Relaxed structures from a DFT study of Sc in place of Al paired with O in place of N at the 180° domain wall on (21-30) in wurtzite AlN

They can include metastable forms and reference structures, such as a clean host or a free molecule. Learned potentials proposed many of the starting structures, and made any amorphous part.

The defect with the wall at one place (Al107N107OSc, charge +1), relaxed in r2SCAN+rVV10:
216
Lattice="9.9454 0 0 0 8.2116 0 -0.0002 2.931 27.5021" pbc="T T T"
N 2.635 0.241 0.377
N 7.607 0.242 0.382
Al 4.55 0.253 0.391
Al 9.521 0.253 0.399
N 0.149 1.984 0.721
Al 2.064 1.97 0.727
N 5.12 1.984 0.717
Al 7.035 1.972 0.728
N 2.631 5.528 1.399
Al 4.551 5.53 1.413
N 7.604 5.529 1.401
Al 9.523 5.531 1.417
N 0.163 7.279 1.717
Al 2.049 7.273 1.71
N 5.134 7.279 1.713
Al 7.02 7.273 1.712
N 2.647 2.591 2.392
Al 4.536 2.589 2.391
N 7.619 2.591 2.393
Al 9.509 2.589 2.393
N 0.161 4.341 2.731
Al 2.051 4.346 2.727
N 5.133 4.341 2.73
Al 7.024 4.347 2.728
N 2.643 7.868 3.403
Al 4.538 7.869 3.411
N 7.615 7.868 3.404
Al 9.511 7.869 3.413
N 0.157 1.415 3.745
Al 2.054 1.413 3.747
N 5.129 1.415 3.744
Al 7.026 1.413 3.747
N 2.644 4.931 4.42
Al 4.539 4.931 4.424
N 7.616 4.932 4.42
Al 9.512 4.931 4.424
N 0.157 6.69 4.755
Al 2.055 6.691 4.755
N 5.129 6.69 4.755
Al 7.028 6.691 4.755
N 2.643 2 5.438
Al 4.542 1.999 5.438
N 7.616 2.001 5.438
Al 9.514 2 5.438
N 0.157 3.759 5.773
Al 2.053 3.76 5.769
N 5.13 3.759 5.774
Al 7.026 3.76 5.769
N 2.643 7.276 6.449
Al 4.54 7.278 6.446
N 7.615 7.276 6.449
Al 9.513 7.278 6.444
N 0.156 0.823 6.789
Al 2.052 0.821 6.782
N 5.129 0.823 6.791
Al 7.025 0.821 6.782
N 2.647 4.349 7.463
Al 4.538 4.344 7.466
N 7.62 4.349 7.463
Al 9.511 4.344 7.464
N 0.16 6.1 7.798
Al 2.05 6.102 7.801
N 5.132 6.1 7.801
Al 7.022 6.102 7.8
N 2.649 1.411 8.48
Al 4.535 1.417 8.483
N 7.621 1.412 8.48
Al 9.508 1.418 8.481
N 0.147 3.162 8.79
Al 2.066 3.159 8.779
N 5.117 3.162 8.794
Al 7.037 3.16 8.779
N 2.634 6.706 9.476
Al 4.55 6.719 9.466
N 7.606 6.708 9.472
Al 9.521 6.721 9.459
N 0.15 8.449 9.812
Al 2.064 8.437 9.802
N 5.12 8.449 9.816
Al 7.035 8.438 9.801
Al 0.247 3.771 10.557
N 2.162 3.759 10.567
Al 5.221 3.771 10.563
N 7.134 3.76 10.565
Al 2.736 5.489 10.897
N 4.649 5.502 10.905
Al 7.707 5.49 10.892
N 9.623 5.502 10.89
Al 0.246 9.049 11.581
N 2.166 9.046 11.589
Al 5.221 9.049 11.586
N 7.139 9.046 11.587
Al 2.752 2.579 11.882
N 4.638 2.587 11.905
Al 7.724 2.579 11.879
N 9.61 2.585 11.893
Al 0.267 6.109 12.541
N 2.157 6.11 12.582
Al 5.238 6.108 12.562
N 7.126 6.109 12.572
Al 2.753 7.866 12.9
N 4.642 7.861 12.921
Al 7.722 7.863 12.897
N 9.614 7.855 12.909
Al 0.263 3.173 13.573
N 2.161 3.174 13.596
Al 5.24 3.175 13.586
N 7.136 3.174 13.591
Al 2.752 4.93 13.915
N 4.645 4.934 13.936
Al 7.726 4.933 13.909
N 9.624 4.938 13.898
Al 0.266 8.439 14.586
N 2.164 8.446 14.615
Al 5.242 8.449 14.6
N 7.136 8.446 14.606
Al 2.754 1.994 14.928
N 4.648 1.999 14.95
Al 7.726 1.992 14.926
N 9.626 1.978 14.921
Al 0.262 5.524 15.567
N 2.169 5.514 15.647
Al 5.249 5.528 15.606
N 7.134 5.526 15.612
Al 2.761 7.28 15.953
N 4.652 7.278 15.968
Al 7.729 7.28 15.953
N 9.631 7.277 15.966
Al 0.265 2.566 16.593
Al 5.25 2.568 16.633
N 7.135 2.572 16.635
N 2.171 2.594 16.655
N 9.592 4.305 16.84
Al 2.818 4.321 16.914
Al 7.711 4.331 16.93
N 4.682 4.347 16.993
Al 0.263 7.902 17.645
Al 5.254 7.867 17.646
N 2.171 7.844 17.668
N 7.14 7.871 17.652
Al 2.761 9.62 17.996
N 4.651 9.619 18.001
Al 7.733 9.629 17.994
N 9.637 9.657 17.993
Sc 0.186 4.927 18.675
O 2.313 4.927 18.677
Al 5.304 4.927 18.678
N 7.223 4.927 18.677
Al 2.819 6.749 19.03
N 4.684 6.679 19.016
Al 7.713 6.735 19.029
N 9.596 6.833 19.047
Al 0.262 10.171 19.722
N 2.171 10.219 19.687
Al 5.253 10.19 19.695
N 7.14 10.19 19.695
N 4.683 3.76 20.026
Al 2.818 3.711 20.088
Al 7.713 3.726 20.076
N 9.594 3.666 20.148
N 2.172 7.258 20.698
Al 5.25 7.277 20.735
N 7.135 7.276 20.727
Al 0.265 7.294 20.752
Al 2.756 9.034 21.067
N 4.647 9.034 21.05
Al 7.732 9.033 21.073
N 9.631 9.031 21.087
N 2.169 4.344 21.709
N 7.134 4.342 21.744
Al 0.263 4.325 21.787
Al 5.249 4.346 21.753
Al 2.76 6.102 22.086
N 4.65 6.101 22.069
Al 7.728 6.1 22.085
N 9.63 6.093 22.074
N 2.165 9.62 22.745
Al 0.264 9.624 22.782
Al 5.239 9.621 22.761
N 7.136 9.623 22.752
Al 2.755 3.167 23.099
N 4.646 3.171 23.082
Al 7.727 3.168 23.108
N 9.624 3.166 23.125
Al 0.263 6.688 23.783
N 2.161 6.685 23.759
Al 5.24 6.69 23.776
N 7.137 6.686 23.765
Al 2.754 8.443 24.112
N 4.649 8.447 24.101
Al 7.724 8.444 24.114
N 9.621 8.443 24.113
Al 0.266 3.756 24.817
N 2.157 3.762 24.774
Al 5.237 3.756 24.796
N 7.126 3.76 24.784
Al 2.754 5.514 25.133
N 4.642 5.512 25.115
Al 7.724 5.513 25.136
N 9.615 5.512 25.123
Al 0.265 9.04 25.82
N 2.152 9.034 25.792
Al 5.239 9.041 25.813
N 7.124 9.035 25.796
Al 2.735 10.782 26.11
N 4.653 10.786 26.107
Al 7.707 10.783 26.115
N 9.628 10.783 26.121
Al 0.249 6.132 26.802
N 2.163 6.118 26.79
Al 5.222 6.131 26.797
N 7.136 6.119 26.793
Al 2.735 7.849 27.132
Al 7.707 7.85 27.135
N 4.648 7.861 27.128
N 9.621 7.861 27.135

The defect with the wall at one place (Al107N107OSc, charge +1), relaxed in r2SCAN+rVV10:
216
Lattice="9.9454 0 0 0 8.2116 0 -0.0002 2.931 27.5021" pbc="T T T"
N 2.651 0.242 0.372
N 7.623 0.24 0.37
Al 4.564 0.252 0.368
Al 9.537 0.252 0.363
N 0.163 1.983 0.699
Al 2.077 1.972 0.699
N 5.135 1.983 0.708
Al 7.049 1.97 0.7
N 2.646 5.529 1.394
Al 4.566 5.53 1.391
N 7.618 5.527 1.393
Al 9.538 5.53 1.387
N 0.176 7.278 1.701
Al 2.061 7.273 1.686
N 5.147 7.279 1.708
Al 7.033 7.271 1.686
N 2.659 2.591 2.382
Al 4.549 2.589 2.364
N 7.628 2.59 2.381
Al 9.517 2.59 2.35
N 0.171 4.337 2.717
Al 2.062 4.346 2.702
N 5.143 4.341 2.724
Al 7.033 4.345 2.705
N 2.649 7.868 3.402
Al 4.547 7.868 3.39
N 7.623 7.865 3.396
Al 9.519 7.866 3.38
N 0.163 1.418 3.71
Al 2.058 1.415 3.713
N 5.137 1.415 3.735
Al 7.034 1.411 3.72
N 2.651 4.928 4.415
Al 4.548 4.929 4.403
N 7.62 4.926 4.416
Al 9.513 4.923 4.394
N 0.161 6.675 4.732
Al 2.057 6.683 4.73
Al 7.033 6.687 4.734
N 5.135 6.689 4.75
N 2.653 2.011 5.429
Al 4.544 2.013 5.404
N 7.615 1.994 5.434
Al 9.516 2.003 5.38
N 0.152 3.759 5.773
Al 2.048 3.765 5.753
N 5.137 3.76 5.772
Al 7.034 3.76 5.763
Al 4.544 7.257 6.434
N 7.612 7.283 6.444
Al 9.512 7.262 6.404
N 2.653 7.265 6.453
N 0.219 0.792 6.668
Al 2.072 0.797 6.696
N 5.074 0.822 6.774
Al 6.979 0.817 6.753
Al 4.542 4.356 7.447
N 2.649 4.339 7.454
N 7.612 4.343 7.473
Al 9.512 4.377 7.454
N 0.149 6.132 7.8
Al 2.043 6.102 7.797
N 5.135 6.106 7.806
Al 7.033 6.111 7.803
O 2.631 1.408 8.484
Al 4.649 1.409 8.483
N 7.424 1.409 8.483
Sc 9.482 1.408 8.482
N 5.073 3.185 8.827
Al 6.979 3.2 8.831
N 0.216 3.292 8.848
Al 2.07 3.252 8.842
N 2.648 6.674 9.49
Al 4.541 6.665 9.503
N 7.612 6.693 9.506
Al 9.515 6.66 9.526
N 0.219 8.373 9.935
Al 2.072 8.39 9.912
N 5.073 8.439 9.852
Al 6.979 8.43 9.868
N 2.652 3.746 10.53
Al 4.543 3.761 10.548
N 7.612 3.753 10.513
Al 9.513 3.774 10.552
N 0.159 5.514 10.887
Al 2.051 5.512 10.88
N 5.133 5.516 10.863
Al 7.031 5.517 10.874
N 2.653 9.043 11.541
N 7.615 9.028 11.531
Al 4.543 9.038 11.568
Al 9.516 9.019 11.586
N 0.153 2.576 11.878
Al 2.049 2.584 11.898
N 5.137 2.582 11.877
Al 7.034 2.581 11.887
N 2.649 6.105 12.553
Al 4.549 6.104 12.571
N 7.62 6.102 12.558
Al 9.518 6.105 12.586
N 0.163 7.86 12.924
Al 2.056 7.861 12.915
N 5.136 7.863 12.896
Al 7.032 7.86 12.908
N 2.65 3.168 13.57
Al 4.549 3.171 13.584
N 7.622 3.166 13.568
Al 9.518 3.17 13.588
N 0.165 4.925 13.917
Al 2.06 4.926 13.921
N 5.136 4.928 13.91
Al 7.032 4.924 13.919
Al 4.55 8.449 14.606
Al 9.518 8.449 14.62
N 2.659 8.454 14.586
N 7.628 8.453 14.586
N 0.17 1.993 14.928
Al 2.06 1.995 14.942
N 5.143 1.993 14.923
Al 7.032 1.994 14.94
N 2.661 5.516 15.601
Al 4.547 5.522 15.621
N 7.633 5.514 15.6
Al 9.519 5.521 15.625
N 0.159 7.265 15.925
Al 2.078 7.265 15.92
N 5.131 7.266 15.916
Al 7.05 7.263 15.918
N 2.65 2.601 16.599
Al 4.564 2.613 16.604
N 7.621 2.599 16.598
Al 9.536 2.613 16.607
N 0.164 4.342 16.94
Al 2.077 4.331 16.94
N 5.136 4.342 16.936
Al 7.05 4.33 16.939
Al 0.264 7.877 17.705
N 2.178 7.866 17.689
Al 5.235 7.877 17.701
N 7.149 7.864 17.687
Al 2.75 9.596 18.037
N 4.665 9.608 18.026
Al 7.721 9.594 18.036
N 9.636 9.608 18.028
Al 0.261 4.943 18.724
N 2.181 4.941 18.709
Al 5.233 4.943 18.722
N 7.153 4.94 18.708
Al 2.765 6.686 19.02
N 4.65 6.691 19.023
Al 7.736 6.685 19.019
N 9.622 6.691 19.025
Al 0.276 10.213 19.701
N 2.166 10.215 19.701
Al 5.249 10.213 19.7
N 7.138 10.214 19.701
Al 2.761 3.759 20.036
N 4.652 3.754 20.038
Al 7.733 3.758 20.035
N 9.624 3.753 20.039
Al 0.274 7.282 20.72
N 2.17 7.28 20.712
Al 5.247 7.282 20.719
N 7.142 7.28 20.711
Al 2.758 9.037 21.055
N 4.655 9.039 21.052
Al 7.731 9.036 21.055
N 9.628 9.039 21.052
Al 0.273 4.343 21.732
N 2.169 4.344 21.728
Al 5.245 4.343 21.732
N 7.141 4.344 21.728
Al 2.757 6.103 22.063
N 4.655 6.102 22.064
Al 7.729 6.103 22.063
N 9.628 6.102 22.064
Al 0.27 9.623 22.746
N 2.169 9.625 22.746
Al 5.243 9.623 22.746
N 7.141 9.624 22.746
Al 2.759 3.172 23.077
N 4.655 3.171 23.082
Al 7.732 3.172 23.076
N 9.627 3.171 23.081
Al 0.272 6.69 23.753
N 2.169 6.688 23.757
Al 5.245 6.69 23.754
N 7.142 6.688 23.757
Al 2.76 8.445 24.09
N 4.656 8.447 24.098
Al 7.733 8.445 24.09
N 9.629 8.447 24.098
Al 0.274 3.756 24.773
N 2.165 3.762 24.772
Al 5.247 3.756 24.774
N 7.137 3.761 24.771
Al 2.763 5.514 25.108
N 4.652 5.512 25.108
Al 7.735 5.514 25.108
N 9.625 5.512 25.106
Al 0.277 9.041 25.789
N 2.163 9.036 25.788
Al 5.25 9.041 25.79
N 7.135 9.035 25.787
Al 2.747 10.784 26.087
N 4.667 10.786 26.101
Al 7.719 10.783 26.086
N 9.639 10.785 26.098
Al 0.264 6.133 26.768
N 2.179 6.12 26.782
Al 5.235 6.132 26.772
N 7.15 6.118 26.782
Al 7.721 7.849 27.108
Al 2.75 7.851 27.109
N 4.664 7.862 27.123
N 9.635 7.861 27.12

The defect with the wall at one place (Al107N107OSc, charge +1), relaxed in r2SCAN+rVV10:
216
Lattice="9.9454 0 0 0 8.2116 0 -0.0002 2.931 27.5021" pbc="T T T"
N 2.642 0.242 0.374
N 7.614 0.242 0.374
Al 4.556 0.253 0.378
Al 9.528 0.253 0.378
N 0.155 1.983 0.713
Al 2.07 1.972 0.715
N 5.127 1.984 0.713
Al 7.042 1.972 0.715
N 2.639 5.529 1.395
Al 4.559 5.53 1.4
N 7.611 5.529 1.395
Al 9.531 5.531 1.399
N 0.169 7.279 1.708
Al 2.055 7.273 1.697
N 5.142 7.279 1.709
Al 7.027 7.273 1.697
N 2.653 2.591 2.388
Al 4.543 2.589 2.379
N 7.626 2.591 2.387
Al 9.516 2.589 2.377
N 0.168 4.342 2.721
Al 2.058 4.347 2.713
N 5.14 4.341 2.725
Al 7.03 4.346 2.713
N 2.649 7.868 3.399
Al 4.545 7.869 3.398
N 7.622 7.867 3.398
Al 9.518 7.869 3.396
N 0.164 1.414 3.737
Al 2.061 1.413 3.734
N 5.136 1.415 3.74
Al 7.033 1.412 3.734
N 2.651 4.932 4.415
Al 4.546 4.931 4.411
N 7.622 4.932 4.413
Al 9.518 4.932 4.405
N 0.164 6.69 4.748
Al 2.062 6.691 4.742
Al 7.034 6.691 4.742
N 5.136 6.69 4.752
N 2.65 2 5.434
Al 4.549 1.999 5.426
N 7.622 2 5.433
Al 9.521 1.999 5.421
N 0.165 3.759 5.758
Al 2.06 3.76 5.754
N 5.136 3.759 5.769
Al 7.031 3.759 5.753
N 2.65 7.276 6.447
Al 4.547 7.277 6.435
N 7.622 7.275 6.445
Al 9.519 7.278 6.43
N 0.162 0.823 6.782
Al 2.057 0.821 6.769
N 5.136 0.823 6.787
Al 7.033 0.821 6.771
Al 9.515 4.344 7.436
Al 4.545 4.344 7.453
N 7.625 4.348 7.455
N 2.656 4.35 7.46
N 0.166 6.095 7.789
Al 2.055 6.101 7.789
N 5.138 6.099 7.799
Al 7.028 6.101 7.789
N 2.657 1.41 8.479
Al 4.543 1.414 8.471
N 7.627 1.412 8.481
Al 9.515 1.417 8.468
N 0.165 3.166 8.759
Al 2.076 3.158 8.762
N 5.116 3.162 8.792
Al 7.038 3.161 8.765
Al 9.524 6.711 9.446
N 2.638 6.699 9.476
Al 4.554 6.715 9.459
N 7.612 6.704 9.47
N 0.168 8.431 9.789
Al 2.073 8.431 9.787
N 5.118 8.447 9.815
Al 7.035 8.433 9.793
Al 0.237 3.78 10.508
N 2.16 3.754 10.583
Al 5.232 3.782 10.551
N 7.13 3.772 10.553
Al 2.74 5.491 10.895
N 4.648 5.502 10.908
Al 7.711 5.497 10.898
N 9.631 5.507 10.905
Al 0.236 9.028 11.544
Al 5.23 9.031 11.589
N 7.132 9.033 11.585
N 2.166 9.053 11.598
N 9.571 2.545 11.75
Al 2.813 2.553 11.816
Al 7.705 2.567 11.84
N 4.666 2.587 11.911
Al 0.259 6.146 12.562
N 2.159 6.088 12.588
Al 5.248 6.11 12.562
N 7.128 6.117 12.574
Al 2.753 7.862 12.911
N 4.637 7.856 12.924
Al 7.726 7.871 12.914
N 9.623 7.893 12.917
Sc 0.179 3.17 13.588
O 2.305 3.169 13.596
Al 5.297 3.171 13.599
N 7.216 3.17 13.594
N 4.677 4.922 13.935
Al 2.812 4.988 13.949
Al 7.706 4.975 13.95
N 9.59 5.074 13.965
Al 0.257 8.412 14.644
Al 5.247 8.43 14.618
N 7.133 8.431 14.618
N 2.164 8.458 14.607
N 4.676 2.001 14.944
Al 2.81 1.953 15.004
Al 7.706 1.968 14.993
N 9.59 1.91 15.063
N 2.167 5.499 15.617
N 7.13 5.517 15.647
Al 0.26 5.535 15.671
Al 5.245 5.517 15.653
Al 2.751 7.274 15.985
N 4.642 7.274 15.97
Al 7.727 7.274 15.993
N 9.626 7.272 16.007
N 2.166 2.585 16.628
Al 0.26 2.567 16.705
Al 5.245 2.587 16.672
N 7.131 2.583 16.664
Al 2.756 4.343 17.005
N 4.647 4.342 16.989
Al 7.725 4.341 17.005
N 9.626 4.335 16.993
Al 0.263 7.865 17.699
N 2.162 7.861 17.663
Al 5.237 7.862 17.678
N 7.133 7.864 17.671
Al 2.752 9.618 18.021
N 4.644 9.622 18.002
Al 7.724 9.619 18.03
N 9.622 9.618 18.043
Al 0.262 4.929 18.702
N 2.16 4.929 18.678
Al 5.239 4.931 18.696
N 7.136 4.929 18.684
Al 2.751 6.688 19.034
N 4.647 6.689 19.02
Al 7.722 6.689 19.037
N 9.62 6.686 19.031
Al 0.264 10.21 19.732
N 2.162 10.211 19.697
Al 5.234 10.209 19.712
N 7.13 10.209 19.706
Al 2.751 3.758 20.048
N 4.646 3.757 20.035
N 9.619 3.757 20.043
Al 7.721 3.756 20.05
Al 0.262 7.276 20.732
N 2.16 7.277 20.713
Al 5.235 7.277 20.725
N 7.132 7.277 20.717
Al 2.75 9.035 21.064
N 4.645 9.035 21.053
Al 7.721 9.035 21.068
N 9.618 9.033 21.065
Al 0.262 4.345 21.743
N 2.159 4.345 21.728
Al 5.235 4.344 21.738
N 7.131 4.344 21.731
Al 2.749 6.103 22.076
N 4.645 6.102 22.067
Al 7.721 6.102 22.078
N 9.618 6.102 22.072
N 2.16 9.623 22.747
Al 0.261 9.622 22.763
Al 5.233 9.623 22.756
N 7.131 9.623 22.75
Al 2.75 3.172 23.087
N 4.645 3.171 23.082
Al 7.722 3.171 23.088
N 9.618 3.171 23.085
Al 0.262 6.69 23.768
N 2.16 6.688 23.761
Al 5.235 6.69 23.765
N 7.132 6.688 23.762
Al 2.751 8.445 24.102
N 4.646 8.447 24.101
Al 7.723 8.445 24.103
N 9.619 8.446 24.105
Al 0.264 3.756 24.786
N 2.155 3.761 24.773
Al 5.237 3.756 24.784
N 7.128 3.761 24.774
Al 2.753 5.514 25.121
N 4.642 5.512 25.112
Al 7.725 5.513 25.122
N 9.615 5.511 25.114
Al 0.268 9.041 25.804
N 2.154 9.036 25.791
Al 5.24 9.041 25.801
N 7.126 9.036 25.792
Al 2.737 10.784 26.098
N 4.657 10.786 26.103
Al 7.709 10.784 26.099
N 9.629 10.786 26.104
Al 0.253 6.131 26.785
N 2.168 6.119 26.787
Al 5.226 6.131 26.785
N 7.14 6.119 26.787
Al 2.74 7.85 27.12
Al 7.712 7.85 27.121
N 4.654 7.861 27.125
N 9.626 7.861 27.125

The defect with the wall at one place (Al107N107OSc, charge +1), relaxed in r2SCAN+rVV10:
216
Lattice="9.9454 0 0 0 8.2116 0 -0.0002 2.931 27.5021" pbc="T T T"
N 2.642 0.242 0.374
N 7.614 0.242 0.374
Al 4.555 0.253 0.378
Al 9.528 0.253 0.378
N 0.155 1.984 0.712
Al 2.069 1.972 0.714
N 5.127 1.984 0.712
Al 7.041 1.972 0.714
N 2.639 5.529 1.396
Al 4.558 5.531 1.4
N 7.611 5.529 1.395
Al 9.53 5.531 1.399
N 0.169 7.279 1.708
Al 2.055 7.274 1.697
N 5.141 7.28 1.708
Al 7.027 7.274 1.696
N 2.653 2.592 2.386
Al 4.542 2.59 2.377
N 7.625 2.592 2.385
Al 9.515 2.59 2.376
N 0.167 4.342 2.722
Al 2.058 4.347 2.715
N 5.139 4.342 2.725
Al 7.03 4.348 2.713
N 2.649 7.868 3.399
Al 4.545 7.87 3.397
N 7.621 7.868 3.397
Al 9.517 7.87 3.396
N 0.163 1.415 3.735
Al 2.06 1.413 3.732
N 5.135 1.415 3.737
Al 7.032 1.413 3.731
N 2.65 4.933 4.417
Al 4.545 4.933 4.41
N 7.622 4.933 4.413
Al 9.518 4.933 4.405
N 0.163 6.692 4.75
Al 2.061 6.693 4.743
Al 7.034 6.693 4.741
N 5.135 6.692 4.753
N 2.65 2.001 5.431
Al 4.547 2 5.422
N 7.622 2.002 5.428
Al 9.519 2 5.418
N 0.164 3.758 5.757
Al 2.061 3.759 5.758
N 5.134 3.759 5.768
Al 7.031 3.76 5.753
N 2.648 7.279 6.449
Al 4.547 7.279 6.438
N 7.621 7.28 6.445
Al 9.519 7.279 6.434
N 0.162 0.827 6.779
Al 2.057 0.827 6.769
N 5.136 0.828 6.784
Al 7.032 0.827 6.768
Al 4.544 4.348 7.447
Al 9.516 4.347 7.43
N 2.649 4.343 7.465
N 7.619 4.345 7.453
N 0.16 6.099 7.794
Al 2.056 6.1 7.783
N 5.133 6.104 7.802
Al 7.029 6.102 7.78
N 2.652 1.417 8.476
Al 4.543 1.412 8.467
N 7.625 1.419 8.475
Al 9.517 1.411 8.463
N 0.167 3.172 8.787
Al 2.054 3.168 8.805
N 5.132 3.169 8.811
Al 7.02 3.172 8.791
N 2.653 6.682 9.496
Al 4.539 6.697 9.487
N 7.626 6.694 9.486
Al 9.511 6.691 9.476
N 0.166 8.425 9.783
Al 2.077 8.432 9.778
N 5.114 8.444 9.808
Al 7.037 8.439 9.781
Al 9.497 3.801 10.42
N 2.647 3.763 10.506
Al 4.579 3.797 10.472
N 7.584 3.788 10.471
N 0.15 5.516 10.83
Al 2.064 5.498 10.81
N 5.121 5.526 10.832
Al 7.035 5.521 10.809
Al 0.244 9.027 11.538
N 2.167 9.038 11.593
Al 5.234 9.033 11.58
N 7.134 9.029 11.577
N 9.602 2.532 11.779
Al 2.805 2.522 11.864
N 4.683 2.572 11.93
Al 7.696 2.551 11.87
N 2.17 6.087 12.609
Al 5.235 6.12 12.601
N 7.141 6.123 12.596
Al 0.239 6.153 12.595
Al 2.757 7.847 12.907
N 4.636 7.861 12.923
Al 7.73 7.866 12.909
N 9.621 7.897 12.916
Sc 0.186 3.173 13.591
O 2.305 3.164 13.596
Al 5.301 3.168 13.594
N 7.212 3.172 13.597
N 4.673 4.915 13.938
Al 2.813 4.986 13.946
Al 7.707 4.976 13.945
N 9.583 5.071 13.971
Al 0.258 8.415 14.644
Al 5.249 8.434 14.619
N 7.135 8.433 14.614
N 2.166 8.457 14.604
N 4.678 2.002 14.948
Al 2.813 1.946 15.012
Al 7.708 1.968 14.996
N 9.59 1.909 15.066
N 2.167 5.494 15.617
N 7.13 5.515 15.647
Al 0.261 5.534 15.675
Al 5.246 5.515 15.658
Al 2.75 7.271 15.983
N 4.643 7.273 15.968
Al 7.726 7.273 15.99
N 9.627 7.271 16.005
N 2.166 2.583 16.631
Al 0.259 2.566 16.707
Al 5.246 2.586 16.674
N 7.132 2.582 16.665
Al 2.756 4.341 17.006
N 4.647 4.341 16.991
Al 7.725 4.341 17.005
N 9.627 4.334 16.995
Al 0.263 7.864 17.699
N 2.162 7.859 17.662
Al 5.237 7.861 17.678
N 7.134 7.863 17.669
Al 2.752 9.616 18.023
N 4.644 9.62 18.003
Al 7.724 9.618 18.031
N 9.622 9.616 18.044
Al 0.262 4.928 18.704
N 2.16 4.928 18.679
Al 5.239 4.93 18.698
N 7.136 4.928 18.685
Al 2.751 6.687 19.034
N 4.647 6.688 19.02
Al 7.722 6.688 19.036
N 9.62 6.685 19.031
Al 0.264 10.208 19.733
N 2.162 10.209 19.698
Al 5.235 10.208 19.713
N 7.13 10.208 19.706
Al 2.751 3.757 20.049
N 4.646 3.756 20.036
N 9.619 3.756 20.044
Al 7.722 3.755 20.051
Al 0.262 7.275 20.732
N 2.16 7.276 20.713
Al 5.236 7.276 20.725
N 7.132 7.276 20.716
Al 2.75 9.034 21.065
N 4.645 9.034 21.053
Al 7.721 9.034 21.068
N 9.618 9.032 21.066
Al 0.262 4.344 21.744
N 2.159 4.344 21.729
Al 5.235 4.343 21.739
N 7.131 4.344 21.731
Al 2.749 6.102 22.076
N 4.645 6.101 22.067
Al 7.721 6.102 22.078
N 9.618 6.101 22.072
N 2.16 9.623 22.748
Al 0.261 9.622 22.763
Al 5.233 9.622 22.756
N 7.131 9.623 22.75
Al 2.75 3.171 23.088
N 4.645 3.171 23.082
Al 7.722 3.17 23.089
N 9.618 3.17 23.086
Al 0.262 6.69 23.768
N 2.159 6.688 23.761
Al 5.235 6.689 23.765
N 7.132 6.688 23.762
Al 2.751 8.445 24.102
N 4.646 8.446 24.101
Al 7.723 8.445 24.103
N 9.619 8.446 24.105
Al 0.264 3.756 24.786
N 2.155 3.761 24.773
Al 5.237 3.756 24.784
N 7.128 3.761 24.774
Al 2.753 5.514 25.121
N 4.642 5.511 25.112
Al 7.725 5.513 25.121
N 9.615 5.511 25.114
Al 0.268 9.041 25.804
N 2.154 9.035 25.791
Al 5.24 9.041 25.802
N 7.126 9.036 25.792
Al 2.737 10.784 26.098
N 4.656 10.786 26.103
Al 7.709 10.784 26.099
N 9.629 10.786 26.104
Al 0.253 6.131 26.785
N 2.168 6.119 26.786
Al 5.225 6.131 26.784
N 7.14 6.119 26.786
Al 2.74 7.85 27.121
Al 7.712 7.85 27.12
N 4.653 7.861 27.125
N 9.626 7.86 27.125
